Relaxed structures: R-3c Fe2O3(10-11) on P2/c InTaO4(010)

2 cells of Fe2O3(10-11) on 2 of InTaO4(010), with [1-210] along [001]; the film is strained by +3.9% and +0.5% in the plane and −1.4% along its normal. The learned potential PET-MAD placed the film on the substrate, for up to three pairs of terminations. DFT then relaxed up to 6 Å on each side of the interface, with the rest of the substrate held and the rest of the film rigid, and the same atoms of each slab alone.

The strained slab of R-3c Fe2O3(10-11) alone (44 Fe and 66 O atoms), relaxed in r2SCAN+rVV10:
110
Lattice="0.1197 5.1607 0 -9.6746 0 0 0 0 35.84" pbc="T T F"
O -5.673 1.976 6.986
O -0.775 4.556 6.986
Fe -5.031 0.43 7.611
Fe -0.133 3.011 7.611
O -8.428 1.764 7.74
O -3.53 4.345 7.74
Fe -2.049 0.242 8.086
Fe -6.827 2.822 8.086
O -1.62 2.115 8.341
O -6.397 4.695 8.341
O -4.139 1.367 9.124
O -8.916 3.948 9.124
Fe -8.163 0.465 9.225
Fe -3.266 3.046 9.225
O -6.68 2.021 9.812
O -1.783 4.601 9.812
Fe -5.344 0.539 10.371
Fe -0.447 3.119 10.371
O -9.4 1.319 10.538
O -4.503 3.899 10.538
O -2.237 2.335 11.019
O -7.015 4.916 11.019
Fe -1.522 0.558 11.349
Fe -6.3 3.138 11.349
O -4.935 1.59 11.869
O -0.038 4.17 11.869
Fe -8.382 0.595 12.249
Fe -3.485 3.175 12.249
O -7.615 2.413 12.59
O -2.718 4.993 12.59
O -0.439 1.329 13.085
O -5.217 3.909 13.085
Fe -4.571 0.546 13.403
Fe -9.349 3.126 13.403
O -3.07 2.159 13.844
O -7.847 4.739 13.844
Fe -1.803 0.588 14.29
Fe -6.58 3.168 14.29
O -5.819 1.375 14.624
O -0.922 3.955 14.624
O -8.389 2.368 15.114
O -3.491 4.948 15.114
Fe -7.625 0.576 15.45
Fe -2.728 3.156 15.45
O -1.463 1.583 15.896
O -6.24 4.163 15.896
Fe -4.857 0.618 16.337
Fe 0.04 3.198 16.337
O -4.092 2.413 16.655
O -8.87 4.993 16.655
O -6.591 1.329 17.15
O -1.694 3.909 17.15
Fe -1.049 0.546 17.469
Fe -5.826 3.126 17.469
O -9.222 2.159 17.909
O -4.325 4.739 17.909
Fe -7.955 0.588 18.355
Fe -3.058 3.168 18.355
O -2.297 1.375 18.69
O -7.074 3.955 18.69
O -4.866 2.368 19.179
O 0.031 4.948 19.179
Fe -4.103 0.576 19.516
Fe -8.88 3.156 19.516
O -7.615 1.583 19.961
O -2.718 4.163 19.961
Fe -1.335 0.618 20.402
Fe -6.112 3.198 20.402
O -0.57 2.413 20.72
O -5.347 4.993 20.72
O -3.069 1.329 21.215
O -7.846 3.909 21.215
Fe -7.201 0.546 21.534
Fe -2.304 3.126 21.534
O -5.699 2.159 21.974
O -0.802 4.739 21.974
Fe -4.432 0.588 22.42
Fe -9.21 3.168 22.42
O -8.449 1.375 22.755
O -3.552 3.955 22.755
O -1.344 2.368 23.244
O -6.121 4.948 23.244
Fe -0.58 0.576 23.581
Fe -5.358 3.156 23.581
O -4.022 1.635 23.933
O -8.8 4.215 23.933
Fe -7.47 0.601 24.48
Fe -2.572 3.182 24.48
O -6.696 2.361 24.806
O -1.799 4.941 24.806
O -9.195 1.354 25.274
O -4.298 3.934 25.274
Fe -3.631 0.591 25.423
Fe -8.408 3.171 25.423
O -2.228 2.012 26.029
O -7.006 4.593 26.029
Fe -0.84 0.547 26.608
O -4.795 1.409 26.648
Fe -5.617 3.127 26.608
O -9.573 3.99 26.648
O -7.266 2.131 27.525
O -2.369 4.711 27.525
Fe -7.08 0.255 27.775
Fe -2.182 2.836 27.775
O -0.538 1.885 28.092
O -5.316 4.465 28.092
Fe -4.011 0.524 28.181
Fe -8.789 3.104 28.181
O -3.358 2.034 28.911
O -8.136 4.615 28.911
